Relaxed crystal structures

Bi3AlSb2O11 (Pc), relaxed in r2SCAN:
{"group": "Pc", "cell": {"a": 9.433, "b": 9.49, "c": 13.389, "beta": 134.95}, "sites": [["Bi", "2a", 0, -0.0121, 0], ["Bi", "2a", 0.029, 0.3617, 0.1106], ["Bi", "2a", 0.2232, 0.0876, 0.3558], ["Bi", "2a", 0.4763, 0.486, 0.9782], ["Bi", "2a", 0.6971, 0.1396, 0.1065], ["Bi", "2a", 0.9997, 0.397, 0.3561], ["Al", "2a", 0.1549, 0.2556, 0.7386], ["Al", "2a", 0.3287, 0.2491, 0.07], ["Sb", "2a", 0.4868, 0.409, 0.7302], ["Sb", "2a", 0.4869, 0.0914, 0.7299], ["Sb", "2a", 0.6446, 0.2518, 0.3855], ["Sb", "2a", 0.8476, 0.2464, 0.7378], ["O", "2a", 0.0489, 0.2463, 0.9474], ["O", "2a", 0.2008, 0.348, 0.3356], ["O", "2a", 0.2722, 0.0981, 0.7267], ["O", "2a", 0.2848, 0.4082, 0.7385], ["O", "2a", 0.3237, 0.0414, 0.0714], ["O", "2a", 0.3369, 0.4588, 0.0711], ["O", "2a", 0.3506, 0.2505, 0.5922], ["O", "2a", 0.3475, 0.2574, 0.2227], ["O", "2a", 0.3626, 0.2587, 0.9457], ["O", "2a", 0.6277, 0.2493, 0.5246], ["O", "2a", 0.6171, 0.244, 0.2223], ["O", "2a", 0.6298, 0.2495, 0.8686], ["O", "2a", 0.6492, 0.0394, 0.3903], ["O", "2a", 0.6544, 0.4616, 0.3918], ["O", "2a", 0.6992, 0.407, 0.7284], ["O", "2a", 0.704, 0.0875, 0.7334], ["O", "2a", 0.7866, 0.3557, 0.1289], ["O", "2a", 0.9395, 0.2414, 0.5275], ["O", "2a", 0.9887, 0.1412, 0.1309], ["O", "2a", 0.984, 0.1525, 0.3352], ["O", "2a", 1.0029, 0.3877, 0.7416], ["O", "2a", 1.0153, 0.1124, 0.7441]]}

KFe2Al3Si2O10(OH)2 (P1), relaxed in r2SCAN:
{"group": "P1", "cell": {"a": 5.312, "b": 5.331, "c": 10.314, "alpha": 95.66, "beta": 94.84, "gamma": 119.81}, "sites": [["K", "1a", 0.0054, -0.0025, 0.0007], ["Fe", "1a", 0.158, 0.8318, 0.503], ["Fe", "1a", 0.4934, 0.5033, 0.4997], ["Al", "1a", 0.2572, 0.5915, 0.7721], ["Al", "1a", 0.7357, 0.4061, 0.2286], ["Al", "1a", 0.8221, 0.1761, 0.4996], ["H", "1a", 0.0558, 0.0871, 0.3067], ["H", "1a", 0.8947, 0.9544, 0.694], ["Si", "1a", 0.4105, 0.7527, 0.2276], ["Si", "1a", 0.5997, 0.2608, 0.7742], ["O", "1a", 0.0698, 0.6517, 0.1827], ["O", "1a", 0.0889, 0.1219, 0.4016], ["O", "1a", 0.171, 0.5118, 0.5969], ["O", "1a", 0.3725, 0.9591, 0.8224], ["O", "1a", 0.4676, 0.4895, 0.1791], ["O", "1a", 0.49, 0.8372, 0.3916], ["O", "1a", 0.5322, 0.5171, 0.8211], ["O", "1a", 0.5621, 0.2032, 0.6103], ["O", "1a", 0.6232, 0.0426, 0.1668], ["O", "1a", 0.777, 0.433, 0.4025], ["O", "1a", 0.8567, 0.9087, 0.5992], ["O", "1a", 0.9353, 0.3603, 0.8319]]}

Na4Fe3AlO8 (P1), relaxed in r2SCAN:
{"group": "P1", "cell": {"a": 5.325, "b": 5.607, "c": 7.068, "alpha": 89.87, "beta": 90.04, "gamma": 90.19}, "sites": [["Na", "1a", 0, 0, 0], ["Na", "1a", 0.0009, 0.4941, 0.7475], ["Na", "1a", 0.4953, 0.1454, 0.247], ["Na", "1a", 0.4973, 0.6488, 0.5051], ["Fe", "1a", 0.011, 0.0064, 0.5026], ["Fe", "1a", 0.0138, 0.5054, 0.2517], ["Fe", "1a", 0.5134, 0.6416, 0.9932], ["Al", "1a", 0.5123, 0.1403, 0.7508], ["O", "1a", 0.3592, 0.0346, 0.5457], ["O", "1a", 0.3571, 0.535, 0.2121], ["O", "1a", 0.4331, 0.9664, 0.9522], ["O", "1a", 0.4332, 0.444, 0.7856], ["O", "1a", 0.8399, 0.1185, 0.7154], ["O", "1a", 0.8556, 0.6174, 0.0357], ["O", "1a", 0.9331, 0.6862, 0.4638], ["O", "1a", 0.9346, 0.1847, 0.2869]]}

Ca2AlVO5 (Ima2), relaxed in r2SCAN:
{"group": "Ima2", "cell": {"a": 14.337, "b": 5.614, "c": 5.33}, "sites": [["Ca", "8c", 0.1095, 0.0324, 0], ["Al", "4b", 0.25, 0.5764, 0.0361], ["V", "4a", 0, 0, 0.4895], ["O", "4b", 0.25, 0.6474, 0.3666], ["O", "8c", 0.0143, 0.7477, 0.2416], ["O", "8c", 0.1458, 0.07, 0.4698]]}

Cu2Al6O5(BO3)4 (Cm), relaxed in r2SCAN:
{"group": "Cm", "cell": {"a": 14.781, "b": 5.673, "c": 10.575, "beta": 134.33}, "sites": [["Cu", "2a", 0, 0, 0], ["Cu", "2a", 0.1571, 0, 0.9463], ["Al", "2a", 0.2129, 0, 0.3724], ["Al", "2a", 0.3706, 0, 0.319], ["Al", "4b", 0.4324, 0.251, 0.154], ["Al", "4b", 0.4403, 0.2484, 0.6641], ["B", "2a", 0.4194, 0, 0.8993], ["B", "2a", 0.6816, 0, 0.891], ["B", "2a", 0.6877, 0, 0.4194], ["B", "2a", 0.945, 0, 0.4176], ["O", "2a", 0.0433, 0, 0.2304], ["O", "2a", 0.2053, 0, 0.1961], ["O", "2a", 0.3346, 0, 0.1083], ["O", "2a", 0.3974, 0, 0.5162], ["O", "2a", 0.4261, 0, 0.775], ["O", "2a", 0.5592, 0, 0.2873], ["O", "2a", 0.8113, 0, 0.0342], ["O", "2a", 0.9412, 0, 0.5422], ["O", "2a", 0.9737, 0, 0.8003], ["O", "4b", 0.1148, 0.2952, 0.819], ["O", "4b", 0.2535, 0.2875, 0.4846], ["O", "4b", 0.417, 0.2046, 0.9647], ["O", "4b", 0.4442, 0.2883, 0.3512]]}

Cu2Al6O5(BO3)4 (Cm), relaxed in HSE06:
{"group": "Cm", "cell": {"a": 14.799, "b": 5.679, "c": 10.576, "beta": 134.39}, "sites": [["Cu", "2a", 0, 0, 0], ["Cu", "2a", 0.1596, 0, 0.9462], ["Al", "2a", 0.215, 0, 0.3735], ["Al", "2a", 0.3721, 0, 0.3202], ["Al", "4b", 0.4352, 0.2507, 0.157], ["Al", "4b", 0.4423, 0.2486, 0.6658], ["B", "2a", 0.4223, 0, 0.902], ["B", "2a", 0.6839, 0, 0.8934], ["B", "2a", 0.6902, 0, 0.421], ["B", "2a", 0.9465, 0, 0.4188], ["O", "2a", 0.0455, 0, 0.2323], ["O", "2a", 0.2071, 0, 0.1972], ["O", "2a", 0.3373, 0, 0.1104], ["O", "2a", 0.3995, 0, 0.5182], ["O", "2a", 0.4273, 0, 0.7763], ["O", "2a", 0.5619, 0, 0.2913], ["O", "2a", 0.8136, 0, 0.0347], ["O", "2a", 0.9443, 0, 0.5446], ["O", "2a", 0.9761, 0, 0.8018], ["O", "4b", 0.1171, 0.2962, 0.8225], ["O", "4b", 0.2557, 0.2881, 0.485], ["O", "4b", 0.421, 0.2036, 0.9684], ["O", "4b", 0.445, 0.2889, 0.3519]]}

Ca2AlCrO5 (Ima2), relaxed in r2SCAN:
{"group": "Ima2", "cell": {"a": 14.142, "b": 5.609, "c": 5.326}, "sites": [["Ca", "8c", 0.1077, 0.0312, 0], ["Al", "4b", 0.25, 0.5781, 0.0394], ["Cr", "4a", 0, 0, 0.4906], ["O", "4b", 0.25, 0.6469, 0.3696], ["O", "8c", 0.0148, 0.747, 0.243], ["O", "8c", 0.1439, 0.068, 0.474]]}

Na4FeAl3O8 (P1), relaxed in r2SCAN:
{"group": "P1", "cell": {"a": 5.239, "b": 5.46, "c": 7.048, "alpha": 90.02, "beta": 89.94, "gamma": 89.89}, "sites": [["Na", "1a", 0, 0, 0], ["Na", "1a", 0.0023, 0.493, 0.2598], ["Na", "1a", 0.4936, 0.8537, 0.7602], ["Na", "1a", 0.4977, 0.3603, 0.51], ["Fe", "1a", 0.4816, 0.8649, 0.256], ["Al", "1a", 0.4839, 0.3655, 1.0038], ["Al", "1a", 0.9797, 0.9932, 0.5128], ["Al", "1a", 0.984, 0.4924, 0.7563], ["O", "1a", 0.0551, 0.3035, 0.5587], ["O", "1a", 0.0579, 0.8024, 0.7067], ["O", "1a", 0.1297, 0.8975, 0.3013], ["O", "1a", 0.1547, 0.3982, 0.9585], ["O", "1a", 0.557, 0.0526, 0.0398], ["O", "1a", 0.5562, 0.5313, 0.2129], ["O", "1a", 0.6474, 0.97, 0.4751], ["O", "1a", 0.655, 0.4691, 0.8052]]}

FeAlTiO5 (Cmc21), relaxed in r2SCAN:
{"group": "Cmc2_1", "cell": {"a": 3.681, "b": 9.661, "c": 9.669}, "sites": [["Fe", "4a", 0, 0.1377, 0], ["Al", "4a", 0, 0.1894, 0.3217], ["Ti", "4a", 0, 0.1311, 0.6361], ["O", "4a", 0, 0.0479, 0.1918], ["O", "4a", 0, 0.0542, 0.4555], ["O", "4a", 0, 0.256, 0.8162], ["O", "4a", 0, 0.3059, 0.4909], ["O", "4a", 0, 0.314, 0.1575]]}

Ca2FeAlO5 (Ima2), relaxed in r2SCAN:
{"group": "Ima2", "cell": {"a": 14.386, "b": 5.61, "c": 5.339}, "sites": [["Ca", "8c", 0.1095, 0.0306, 0], ["Fe", "4a", 0, 0, 0.4899], ["Al", "4b", 0.25, 0.5753, 0.0308], ["O", "4b", 0.25, 0.6484, 0.3603], ["O", "8c", 0.0146, 0.746, 0.2417], ["O", "8c", 0.1465, 0.0721, 0.4623]]}
